Relaxed structures: PtSn with In on 3 of 10 Sn sites

The cell and atoms relaxed within their starting symmetry. The learned potential PET-MAD chose the sites of any additives.

The crystal (In3Pt10Sn7), relaxed in r2SCAN:
20
Lattice="6.8724 -0.003 -0.0185 -0.0032 7.1565 0.0026 -0.6682 -3.5751 8.2476" pbc="T T T"
Pt 3.461 3.573 0.038
Sn 2.337 1.185 0.792
Sn 5.794 2.389 0.804
Pt 4.673 0.015 1.625
Pt 1.259 3.532 1.678
In 0.155 5.951 2.444
Sn 3.557 4.8 2.498
Pt 2.478 0.043 3.284
Pt 5.9 3.559 3.274
Sn 4.817 1.18 4.113
Sn 1.366 2.386 4.152
Pt 0.269 0.015 4.925
Pt 3.726 3.56 4.948
Sn 6.076 -2.37 5.723
In 2.606 -1.183 5.769
Pt 4.96 -0.007 6.584
Pt 1.528 3.572 6.597
In 0.433 1.184 7.446
Sn 3.866 2.369 7.418
Pt 6.188 -3.548 8.196
